Relaxed structures: Mg2Hg3S4Se

In Mg2Hg3S4Se, a fraction x of the S atoms was replaced by Te. Every composition used one cell of 20 atoms with 8 of these sites, and the atoms and the lattice relaxed.

Mg2Hg3S4Se (I-4m2), relaxed in HSE06 (VASP):
{"group": "I-4m2", "cell": {"a": 4.162, "c": 29.28}, "sites": [["Hg", "2a", 0, 0, 0], ["Hg", "4e", 0, 0, 0.3975], ["Mg", "4e", 0, 0, 0.1989], ["S", "4f", 0, 0.5, 0.1538], ["S", "4f", 0, 0.5, 0.5512], ["Se", "2d", 0, 0.5, 0.75]]}

Mg4Hg6Te3S5Se2 (C2), relaxed in PBEsol (VASP):
{"group": "C2", "cell": {"a": 6.096, "b": 29.817, "c": 6.085, "beta": 90.01}, "sites": [["Hg", "4c", 0.2273, 0.7453, 0.7385], ["Hg", "4c", 0.2363, 0.1508, 0.755], ["Hg", "4c", 0.2429, 0.8513, 0.2707], ["Mg", "4c", 0.2188, 0.4536, 0.2762], ["Mg", "4c", 0.2217, 0.0489, 0.2233], ["S", "2a", 0, 0.0991, 0], ["S", "2a", 0, 0.6968, 0], ["S", "2b", 0, 0.1994, 0.5], ["S", "2b", 0, 0.4028, 0.5], ["S", "2b", 0, 0.7987, 0.5], ["Se", "2a", 0, 0.5018, 0], ["Se", "2b", 0, 0.0006, 0.5], ["Te", "2a", 0, 0.2976, 0], ["Te", "2a", 0, 0.9072, 0], ["Te", "2b", 0, 0.596, 0.5]]}

Mg4Hg6Te3S5Se2 (C2), relaxed in r2SCAN (VASP):
{"group": "C2", "cell": {"a": 6.125, "b": 30.114, "c": 6.107, "beta": 90.03}, "sites": [["Hg", "4c", 0.2214, 0.7546, 0.7598], ["Hg", "4c", 0.2315, 0.3497, 0.7473], ["Hg", "4c", 0.2469, 0.6482, 0.23], ["Mg", "4c", 0.2217, 0.0459, 0.2252], ["Mg", "4c", 0.2243, 0.4515, 0.2757], ["S", "2a", 0, 0.0952, 0], ["S", "2a", 0, 0.3001, 0], ["S", "2a", 0, 0.7006, 0], ["S", "2b", 0, 0.4027, 0.5], ["S", "2b", 0, 0.8043, 0.5], ["Se", "2a", 0, 0.4991, 0], ["Se", "2b", 0, 0.9984, 0.5], ["Te", "2a", 0, 0.9042, 0], ["Te", "2b", 0, 0.2028, 0.5], ["Te", "2b", 0, 0.5928, 0.5]]}

Mg4Hg6Te5S3Se2 (C2), relaxed in PBEsol (VASP):
{"group": "C2", "cell": {"a": 6.23, "b": 30.484, "c": 6.231, "beta": 90.22}, "sites": [["Hg", "4c", 0.237, 0.2434, 0.2651], ["Hg", "4c", 0.2378, 0.8556, 0.2366], ["Hg", "4c", 0.2414, 0.6536, 0.233], ["Mg", "4c", 0.2286, 0.9528, 0.773], ["Mg", "4c", 0.2454, 0.5432, 0.7419], ["S", "2a", 0, 0.7022, 0], ["S", "2a", 0, 0.9066, 0], ["S", "2b", 0, 0.1953, 0.5], ["Se", "2a", 0, 0.4985, 0], ["Se", "2b", 0, 0.9976, 0.5], ["Te", "2a", 0, 0.0963, 0], ["Te", "2a", 0, 0.2995, 0], ["Te", "2b", 0, 0.4074, 0.5], ["Te", "2b", 0, 0.5995, 0.5], ["Te", "2b", 0, 0.7999, 0.5]]}

Mg4Hg6Te5S3Se2 (C2), relaxed in r2SCAN (VASP):
{"group": "C2", "cell": {"a": 6.265, "b": 30.691, "c": 6.265, "beta": 90.1}, "sites": [["Hg", "4c", 0.2287, 0.7434, 0.7738], ["Hg", "4c", 0.2325, 0.1529, 0.7251], ["Hg", "4c", 0.2359, 0.3561, 0.7344], ["Mg", "4c", 0.2307, 0.4533, 0.2715], ["Mg", "4c", 0.2471, 0.0429, 0.242], ["S", "2a", 0, 0.6932, 0], ["S", "2b", 0, 0.2035, 0.5], ["S", "2b", 0, 0.4086, 0.5], ["Se", "2a", 0, 0.4976, 0], ["Se", "2b", 0, 0.9988, 0.5], ["Te", "2a", 0, 0.0983, 0], ["Te", "2a", 0, 0.3, 0], ["Te", "2a", 0, 0.9075, 0], ["Te", "2b", 0, 0.5956, 0.5], ["Te", "2b", 0, 0.7995, 0.5]]}

Mg2Hg3Te3SSe (C2221), relaxed in HSE06 (VASP):
{"group": "C222_1", "cell": {"a": 6.308, "b": 31.235, "c": 6.316}, "sites": [["Hg", "4a", 0.2264, 0.5, 0], ["Hg", "8c", 0.2362, 0.4013, 0.4777], ["Mg", "8c", 0.2477, 0.2062, 0.4924], ["S", "4b", 0, 0.4512, 0.25], ["Se", "4b", 0, 0.2517, 0.25], ["Te", "4b", 0, 0.0501, 0.25], ["Te", "4b", 0, 0.1547, 0.75], ["Te", "4b", 0, 0.3474, 0.75]]}

Mg2Hg3Te3SSe (C2221), relaxed in PBEsol (VASP):
{"group": "C222_1", "cell": {"a": 6.286, "b": 30.937, "c": 6.295}, "sites": [["Hg", "4a", 0.2255, 0.5, 0], ["Hg", "8c", 0.2364, 0.4019, 0.4763], ["Mg", "8c", 0.2475, 0.206, 0.4906], ["S", "4b", 0, 0.4515, 0.25], ["Se", "4b", 0, 0.2522, 0.25], ["Te", "4b", 0, 0.0499, 0.25], ["Te", "4b", 0, 0.1543, 0.75], ["Te", "4b", 0, 0.3483, 0.75]]}

Mg2Hg3Te3SSe (C2221), relaxed in r2SCAN (VASP):
{"group": "C222_1", "cell": {"a": 6.317, "b": 31.199, "c": 6.329}, "sites": [["Hg", "4a", 0.2264, 0.5, 0], ["Hg", "8c", 0.2361, 0.4012, 0.4766], ["Mg", "8c", 0.2479, 0.2064, 0.4921], ["S", "4b", 0, 0.4512, 0.25], ["Se", "4b", 0, 0.2517, 0.25], ["Te", "4b", 0, 0.0502, 0.25], ["Te", "4b", 0, 0.1552, 0.75], ["Te", "4b", 0, 0.3471, 0.75]]}

Mg2Hg3Te4Se (I-4m2), relaxed in HSE06 (VASP):
{"group": "I-4m2", "cell": {"a": 4.564, "c": 31.724}, "sites": [["Hg", "2a", 0, 0, 0], ["Hg", "4e", 0, 0, 0.3944], ["Mg", "4e", 0, 0, 0.2088], ["Se", "2d", 0, 0.5, 0.75], ["Te", "4f", 0, 0.5, 0.1585], ["Te", "4f", 0, 0.5, 0.5528]]}

Mg2Hg3Te4Se (I-4m2), relaxed in PBEsol (VASP):
{"group": "I-4m2", "cell": {"a": 4.549, "c": 31.415}, "sites": [["Hg", "2a", 0, 0, 0], ["Hg", "4e", 0, 0, 0.3946], ["Mg", "4e", 0, 0, 0.2088], ["Se", "2d", 0, 0.5, 0.75], ["Te", "4f", 0, 0.5, 0.1581], ["Te", "4f", 0, 0.5, 0.5527]]}

Mg2Hg3Te4Se (I-4m2), relaxed in r2SCAN (VASP):
{"group": "I-4m2", "cell": {"a": 4.57, "c": 31.712}, "sites": [["Hg", "2a", 0, 0, 0], ["Hg", "4e", 0, 0, 0.3941], ["Mg", "4e", 0, 0, 0.2091], ["Se", "2d", 0, 0.5, 0.75], ["Te", "4f", 0, 0.5, 0.1591], ["Te", "4f", 0, 0.5, 0.553]]}
